Relaxed point defects in Cd3SnAsPSe2 (Pmm2)

Each is one defect in a periodic cell, named by the atoms that it adds and removes. Nearby atoms may have rearranged, and its site needn't be the most stable one. Unless it was free, the lattice is the bulk crystal's, which may come from another functional.

Sn in place of one Se atom (As6Cd18P6Se11Sn7, charge -2), relaxed in r2SCAN:
48
Lattice="-8.5247 4.2348 0 -8.5247 -8.4696 0 4.2624 0 12.3376" pbc="T T T"
Sn -17.027 -4.237 0.036
Sn -8.538 -4.212 0.032
P -12.814 -2.125 1.402
P -4.251 -2.107 1.378
P -8.498 2.079 1.447
P -4.229 2.099 1.408
P -8.528 -6.328 1.469
P -8.508 -2.104 1.478
Cd -10.684 -2.094 2.795
Cd -6.35 -2.123 2.829
Cd -2.13 -2.13 2.801
Cd -6.352 2.079 2.807
Cd -10.655 -6.347 2.87
Cd -6.4 -6.34 2.863
Se -14.904 -4.277 4.394
Se -10.699 -4.187 4.414
Se -10.666 0.005 4.446
Se -2.164 -0.038 4.42
Se -6.384 -4.209 4.46
Se -6.367 -0.016 4.461
Cd -12.81 -4.22 6.003
Cd -8.582 -4.219 6.05
Cd -4.267 -4.231 6.031
Cd -8.521 -0.024 5.997
Cd -4.244 -0.002 6.042
Cd 0.009 -0.036 6.02
Sn -8.504 -6.381 7.643
Se -4.053 -6.353 7.617
Se -0.071 -2.207 7.626
Se -4.262 -2.118 7.648
Se -4.469 2.132 7.604
Se -8.459 -2.053 7.657
Cd -2.256 2.184 9.045
Cd -6.261 -6.385 9.084
Cd -6.375 -2.175 9.268
Cd -10.528 -2.14 9.301
Cd -2.141 -2.059 9.257
Cd -6.533 2.133 9.279
As -2.145 0.111 10.731
As -10.671 -4.29 10.795
As -6.349 -4.322 10.776
As -2.157 -4.208 10.787
As -6.394 -0.02 10.788
As 2.205 0.045 10.776
Sn 0.023 0.019 12.24
Sn -8.513 -4.262 12.281
Sn -8.542 -0.006 12.297
Sn -4.24 -0.019 12.325

Sn in place of one Se atom (As6Cd18P6Se11Sn7, charge -1, atomic moments summing to 0.6 μB), relaxed in r2SCAN:
48
Lattice="-8.5247 4.2348 0 -8.5247 -8.4696 0 4.2624 0 12.3376" pbc="T T T"
Sn -8.524 -4.221 0.02
Sn -8.501 4.224 0.029
P -12.801 -2.123 1.404
P -4.248 -2.107 1.385
P -4.244 2.108 1.413
P -8.523 -6.335 1.461
P -8.513 -2.118 1.475
P -8.498 2.076 1.451
Cd -10.657 -6.343 2.843
Cd -6.391 -6.349 2.843
Cd -10.678 -2.095 2.812
Cd -6.355 -2.101 2.825
Cd -2.127 -2.148 2.805
Cd -6.361 2.071 2.826
Se -14.891 -4.263 4.41
Se -10.731 -4.206 4.415
Se -6.334 -4.214 4.428
Se -2.203 -0.028 4.404
Se -10.65 0.001 4.463
Se -6.385 -0.015 4.48
Cd -8.547 -4.27 5.895
Cd -0.026 -0.003 5.894
Cd -12.811 -4.225 6.047
Cd -4.249 -4.241 6.044
Cd -8.524 -0.014 6.033
Cd -4.266 0.001 6.056
Se -4.086 -6.351 7.64
Se -8.47 -2.154 7.606
Se -4.259 -2.121 7.644
Se -0.055 -2.102 7.602
Se -4.436 2.123 7.631
Sn -8.504 -6.359 7.703
Cd -2.259 2.143 9.132
Cd -6.256 -6.364 9.167
Cd -6.381 -2.149 9.24
Cd -2.142 -2.065 9.244
Cd -10.538 -2.127 9.276
Cd -6.508 2.139 9.273
As -10.665 -4.266 10.789
As -6.346 -4.271 10.786
As -2.144 -4.21 10.773
As -6.4 -0.011 10.776
As 2.197 0.032 10.79
As -2.154 0.065 10.766
Sn -8.513 -4.255 12.287
Sn -8.539 -0.002 12.297
Sn -4.256 -0.025 12.332
Sn 0.02 0.021 12.263

Sn in place of one As atom (As5Cd18P6Se12Sn7, charge -1), relaxed in r2SCAN:
48
Lattice="-8.5247 4.2348 0 -8.5247 -8.4696 0 4.2624 0 12.3376" pbc="T T T"
Sn -12.761 -4.217 0.008
Sn -8.51 -4.232 0.006
Sn -4.281 -4.209 0.001
Sn -8.557 0.007 0.001
P -4.291 -2.082 1.444
P -8.483 2.125 1.448
P -8.481 -6.334 1.462
P -12.811 -2.082 1.459
P -8.514 -2.109 1.461
P -4.292 2.149 1.458
Cd -10.654 -6.345 2.797
Cd -10.668 -2.109 2.825
Cd -2.121 -2.08 2.775
Cd -6.395 -6.338 2.908
Cd -6.387 -2.116 2.872
Cd -6.389 2.122 2.896
Se -10.695 -4.222 4.433
Se -10.634 0.034 4.402
Se -2.098 0.01 4.434
Se -14.923 -4.226 4.516
Se -6.391 -4.213 4.51
Se -6.373 -0.004 4.495
Cd -8.58 -4.187 5.989
Cd -4.206 -4.171 5.988
Cd -8.543 -0.022 5.999
Cd -4.206 -0.007 6.004
Cd -12.785 -4.225 6.061
Cd -0.01 0.012 6.061
Se -8.6 -6.289 7.581
Se -4.181 -6.279 7.57
Se -0.051 -2.155 7.594
Se -8.514 -2.109 7.642
Se -4.268 -2.098 7.643
Se -4.244 2.089 7.604
Cd -6.389 -6.318 9.047
Cd -6.414 1.854 9.147
Cd -6.392 -2.262 9.233
Cd -10.639 -2.125 9.24
Cd -2.143 -2.102 9.231
Cd -2.153 2.12 9.251
Sn 2.138 -0.073 10.534
As -6.368 -4.326 10.819
As -10.592 -4.226 10.799
As -2.134 -4.225 10.78
As -6.425 -0.155 10.817
As -2.193 0.001 10.798
Sn -12.763 -4.227 12.291
Sn -0.016 0.029 12.279

Sn in place of one Cd atom (As6Cd17P6Se12Sn7, charge +2), loosely relaxed in r2SCAN:
48
Lattice="-8.5247 4.2348 0 -8.5247 -8.4696 0 4.2624 0 12.3376" pbc="T T T"
Sn -17.016 -4.221 0.001
P -8.529 -6.352 1.447
P -12.748 -2.13 1.407
P -8.542 -2.131 1.417
P -4.235 -2.111 1.422
P -8.554 2.118 1.421
P -4.263 2.116 1.455
Cd -6.359 -6.362 2.813
Cd -6.392 -2.11 2.811
Cd -6.426 2.114 2.846
Cd -10.657 -6.342 2.879
Cd -10.646 -2.143 2.871
Cd -2.134 -2.112 2.886
Se -14.899 -4.222 4.447
Se -6.383 -4.244 4.421
Se -6.399 -0.008 4.442
Se -10.643 -4.239 4.517
Se -10.677 -0.021 4.47
Se -2.1 0.017 4.486
Cd -12.805 -4.283 6.01
Cd -8.47 -4.188 5.996
Cd -4.292 -4.175 5.991
Cd 0.043 -0.054 5.998
Cd -8.528 0.003 5.993
Cd -4.266 -0.005 5.986
Se -8.593 -2.112 7.612
Se -4.265 -2.108 7.615
Se -0.001 -2.125 7.617
Se -4.196 2.105 7.616
Se -8.425 -6.349 7.714
Se -4.36 -6.345 7.713
Cd -6.428 -2.052 9.101
Cd -6.366 2.056 9.102
Cd -2.135 -2.114 9.175
Sn -6.394 -6.351 9.296
Cd -10.648 -2.096 9.267
Cd -2.143 2.098 9.264
As -6.388 -4.181 10.749
As -6.387 0.003 10.743
As -10.661 -4.235 10.761
As -2.108 -4.204 10.758
As 2.126 -0.051 10.754
As -2.143 -0.024 10.763
Sn -8.566 -4.26 12.331
Sn -4.199 -4.253 12.325
Sn -8.504 0.005 12.297
Sn -4.275 -0.006 12.3
Sn -0.058 0.016 12.335

Se in place of one P atom (As12Cd36P11Se25Sn12, charge +1), relaxed in r2SCAN:
96
Lattice="-8.5247 0 12.3376 -8.5247 0 -12.3376 -8.5247 -12.7044 0" pbc="T T T"
P -12.778 -6.35 -10.893
Cd -10.669 -2.135 -9.479
Cd -14.783 -10.587 -9.359
Se -14.929 -8.444 -7.854
Se -10.653 -4.239 -7.862
Se -10.645 -0.028 -7.853
Se -6.405 -0.027 -7.854
Cd -17.049 -8.466 -6.27
Cd -12.778 -8.465 -6.294
Cd -12.786 -4.235 -6.304
Cd -8.524 -4.24 -6.299
Cd -8.524 -0.003 -6.27
Se -17.049 -10.587 -4.692
Se -12.788 -10.588 -4.704
Se -12.79 -6.35 -4.704
Se -8.525 -6.357 -4.702
Se -17.049 -6.343 -4.698
Se -12.785 -2.121 -4.702
Se -8.525 -2.127 -4.699
Cd -19.184 -10.586 -3.122
Cd -14.915 -10.586 -3.121
Cd -10.648 -10.585 -3.146
Cd -14.918 -6.351 -3.126
Cd -10.658 -6.333 -3.137
Cd -14.918 -2.135 -3.136
Cd -10.656 -2.116 -3.126
Cd -6.395 -2.115 -3.126
As -23.424 -12.702 -1.584
As -10.677 -12.703 -1.584
As -19.179 -8.468 -1.572
As -14.919 -8.467 -1.572
As -10.677 -8.47 -1.583
As -14.917 -4.237 -1.567
As -10.658 -4.231 -1.568
As -6.392 -4.23 -1.567
As -10.655 -0.001 -1.572
As -6.396 0 -1.572
Sn -8.524 -8.307 -0.117
Sn -17.05 -0.162 -0.116
Sn -17.05 -12.696 -0.021
Sn -21.298 -8.457 -0.016
Sn -17.049 -8.476 -0.022
Sn -12.801 -8.458 -0.016
Sn -17.049 -4.278 -0.028
Sn -12.786 -4.235 -0.02
Sn -8.525 -4.191 -0.028
Sn -4.262 -4.235 -0.021
Sn -12.774 -0.014 -0.017
Sn -4.276 -0.014 -0.017
P -21.304 -10.588 1.426
P -17.049 -10.586 1.442
P -12.795 -10.589 1.427
Se -8.526 -10.587 1.409
P -17.048 -6.371 1.45
P -12.794 -6.35 1.445
P -12.779 -2.119 1.445
P -8.524 -2.098 1.45
P -4.27 -2.12 1.445
P -8.524 -6.308 1.452
P -17.049 -2.161 1.453
Cd -19.176 -10.587 2.865
Cd -14.924 -10.588 2.866
Cd -19.176 -6.357 2.87
Cd -14.921 -6.357 2.87
Cd -10.668 -6.336 2.858
Cd -6.379 -6.336 2.858
Cd -14.905 -2.135 2.858
Cd -10.653 -2.114 2.87
Cd -6.397 -2.115 2.87
Cd -10.795 -10.588 2.983
Se -19.183 -12.701 4.473
Se -14.915 -12.702 4.474
Se -19.183 -8.473 4.474
Se -14.915 -8.474 4.474
Se -10.644 -8.444 4.484
Se -14.92 -4.239 4.475
Se -10.653 -4.232 4.475
Se -6.395 -4.233 4.476
Cd -17.049 -8.467 6.035
Cd -12.795 -8.465 6.045
Cd -12.786 -4.235 6.033
Cd -8.524 -4.231 6.039
Cd -12.778 -0.006 6.044
Cd -8.525 -0.004 6.034
Cd -4.271 -0.007 6.045
Se -17.05 -10.587 7.626
Se -12.786 -10.588 7.634
Se -12.784 -6.349 7.634
Se -12.791 -2.121 7.635
Se -8.525 -2.113 7.635
Cd -14.927 -10.585 9.192
Cd -10.656 -6.352 9.212
Cd -14.916 -6.331 9.201
Cd -10.659 -2.135 9.201
As -14.897 -8.469 10.753
As -10.657 -4.237 10.77

Se in place of one As atom (As11Cd36P12Se25Sn12, charge +1), relaxed in r2SCAN:
96
Lattice="-8.5247 0 12.3376 -8.5247 0 -12.3376 -8.5247 -12.7044 0" pbc="T T T"
P -12.788 -6.353 -10.904
Cd -14.917 -10.584 -9.479
Cd -10.645 -2.126 -9.475
Se -14.918 -8.473 -7.868
Se -10.657 -4.239 -7.87
Se -10.664 -0.002 -7.881
Se -6.392 -0.003 -7.882
Cd -17.047 -8.474 -6.305
Cd -12.787 -8.474 -6.306
Cd -12.788 -4.242 -6.305
Cd -8.524 -4.238 -6.307
Cd -8.527 -0.002 -6.335
Se -17.06 -10.612 -4.709
Se -12.775 -10.612 -4.709
Se -17.046 -6.362 -4.709
Se -12.79 -6.361 -4.71
Se -8.522 -6.348 -4.71
Se -12.79 -2.121 -4.712
Se -8.538 -2.099 -4.711
Cd -14.917 -10.541 -3.196
Cd -6.394 -2.174 -3.203
Cd -19.193 -10.569 -3.133
Cd -10.643 -10.569 -3.133
Cd -14.918 -6.375 -3.129
Cd -10.656 -6.354 -3.141
Cd -14.919 -2.13 -3.132
Cd -10.669 -2.137 -3.133
As -19.188 -8.464 -1.577
As -14.918 -8.502 -1.569
As -10.649 -8.464 -1.577
As -14.919 -4.252 -1.583
As -10.662 -4.244 -1.577
As -6.394 -4.207 -1.569
As -14.918 -0.002 -1.589
As -10.676 -0.002 -1.596
As -2.111 -0.001 -1.596
Se -6.393 -0.005 -1.483
Sn -21.318 -8.47 -0.029
Sn -17.06 -8.463 -0.036
Sn -12.776 -8.464 -0.035
Sn -8.517 -8.469 -0.029
Sn -17.043 -4.239 -0.029
Sn -12.793 -4.24 -0.029
Sn -8.535 -4.244 -0.035
Sn -4.251 -4.245 -0.035
Sn -17.029 -0.002 -0.018
Sn -12.806 -0.002 -0.018
Sn -8.639 -0.002 0.044
Sn -4.147 -0.002 0.043
P -21.312 -10.588 1.435
P -17.043 -10.582 1.442
P -12.793 -10.582 1.442
P -8.522 -10.587 1.435
P -17.048 -6.356 1.434
P -12.787 -6.357 1.434
P -8.523 -6.352 1.434
P -17.047 -2.121 1.435
P -12.788 -2.122 1.435
P -8.518 -2.126 1.443
P -4.268 -2.127 1.442
Cd -19.19 -10.583 2.864
Cd -14.918 -10.593 2.878
Cd -10.645 -10.583 2.863
Cd -19.18 -6.355 2.853
Cd -14.918 -6.353 2.855
Cd -10.655 -6.355 2.853
Cd -6.393 -6.357 2.856
Cd -14.918 -2.126 2.858
Cd -10.666 -2.126 2.864
Cd -6.393 -2.117 2.878
Se -19.179 -8.47 4.469
Se -14.918 -8.47 4.464
Se -10.655 -8.47 4.469
Se -14.918 -4.238 4.469
Se -10.654 -4.24 4.468
Se -6.393 -4.24 4.465
Se -10.646 -0.003 4.457
Se -6.392 -0.003 4.472
Cd -17.047 -8.468 6.033
Cd -12.788 -8.468 6.032
Cd -12.787 -4.238 6.03
Cd -8.523 -4.243 6.033
Cd -12.783 -0.002 6.003
Cd -8.526 -0.003 6.034
Cd -4.26 -0.003 6.034
Se -17.046 -10.589 7.625
Se -12.789 -10.589 7.625
Se -12.79 -6.348 7.627
Se -12.774 -2.099 7.627
Se -8.522 -2.121 7.625
Cd -14.919 -10.576 9.205
Cd -10.656 -6.354 9.196
Cd -14.918 -6.333 9.208
Cd -10.643 -2.137 9.205
As -14.918 -8.456 10.755
As -10.65 -4.244 10.761

One interstitial Cd atom (As12Cd37P12Se24Sn12, charge +2), relaxed in r2SCAN:
97
Lattice="-8.5247 0 12.3376 -8.5247 0 -12.3376 -8.5247 -12.7044 0" pbc="T T T"
P -12.761 -6.355 -10.91
Cd -14.915 -10.588 -9.629
Cd -10.677 -2.14 -9.494
Se -14.912 -8.441 -7.857
Se -10.655 -4.236 -7.875
Se -10.709 -0.001 -7.907
Se -6.388 -0.031 -7.857
Cd -14.918 -10.589 -6.29
Cd -17.196 -8.313 -6.306
Cd -12.626 -8.315 -6.305
Cd -8.532 -4.273 -6.318
Cd -12.778 -4.201 -6.319
Cd -8.677 -0.161 -6.313
Se -17.078 -10.589 -4.723
Se -12.759 -10.588 -4.718
Se -8.517 -6.365 -4.709
Se -17.049 -6.294 -4.683
Se -12.784 -6.296 -4.684
Se -8.527 -2.176 -4.686
Se -12.795 -2.109 -4.71
Cd -14.917 -6.318 -3.119
Cd -10.631 -6.324 -3.135
Cd -6.394 -2.15 -3.12
Cd -14.919 -2.111 -3.132
Cd -10.68 -2.142 -3.137
Cd -19.31 -10.594 -3.019
Cd -14.925 -10.588 -2.971
Cd -10.525 -10.576 -3.02
As -23.442 -12.701 -1.58
As -19.17 -8.439 -1.575
As -14.918 -8.421 -1.561
As -10.667 -8.429 -1.57
As -6.395 -4.257 -1.569
As -14.918 -4.212 -1.568
As -10.657 -4.233 -1.566
As -10.646 -0.04 -1.57
As -6.395 -0.05 -1.56
As -2.141 -0.028 -1.575
Sn -21.314 -8.463 -0.041
Sn -17.05 -8.465 -0.017
Sn -12.788 -8.465 -0.014
Sn -8.519 -8.461 -0.039
Sn -17.052 -4.243 -0.037
Sn -12.786 -4.243 -0.033
Sn -8.526 -4.229 -0.034
Sn -4.261 -4.229 -0.037
Sn -12.791 -0.011 -0.038
Sn -8.524 -0.008 -0.014
Sn -4.26 -0.005 -0.018
P -21.274 -10.589 1.413
P -17.034 -10.587 1.425
P -12.799 -10.588 1.426
P -8.557 -10.587 1.413
P -8.552 -6.355 1.43
P -17.04 -6.349 1.432
P -12.798 -6.348 1.436
P -17.076 -2.115 1.427
P -12.761 -2.117 1.432
P -8.514 -2.124 1.437
P -4.273 -2.122 1.431
Cd -6.393 -6.218 2.742
Cd -14.921 -2.255 2.744
Cd -19.159 -10.588 2.836
Cd -10.674 -10.586 2.835
Cd -19.162 -6.332 2.844
Cd -10.676 -6.333 2.849
Cd -10.637 -2.14 2.849
Cd -14.917 -10.588 2.857
Cd -14.92 -6.354 2.859
Cd -6.392 -2.119 2.858
Se -19.123 -8.47 4.432
Se -10.703 -8.471 4.434
Se -10.601 -0.001 4.434
Se -14.912 -8.472 4.455
Se -14.918 -4.229 4.475
Se -10.656 -4.237 4.467
Se -6.393 -4.244 4.474
Se -6.392 -0.001 4.454
Cd -17.014 -8.467 6.035
Cd -12.81 -8.469 6.037
Cd -12.78 -4.271 6.021
Cd -8.531 -4.199 6.02
Cd -12.627 -0.155 6.036
Cd -8.493 -0.003 6.037
Cd -4.291 -0.005 6.035
Se -17.05 -10.586 7.62
Se -12.784 -10.59 7.62
Se -12.793 -6.365 7.628
Se -8.518 -2.106 7.629
Se -12.785 -2.176 7.655
Cd -14.917 -10.586 9.208
Cd -14.917 -6.357 9.205
Cd -10.679 -6.332 9.204
Cd -10.632 -2.136 9.206
As -14.918 -8.472 10.757
As -10.656 -4.235 10.766
Sn -8.521 -0.008 12.296
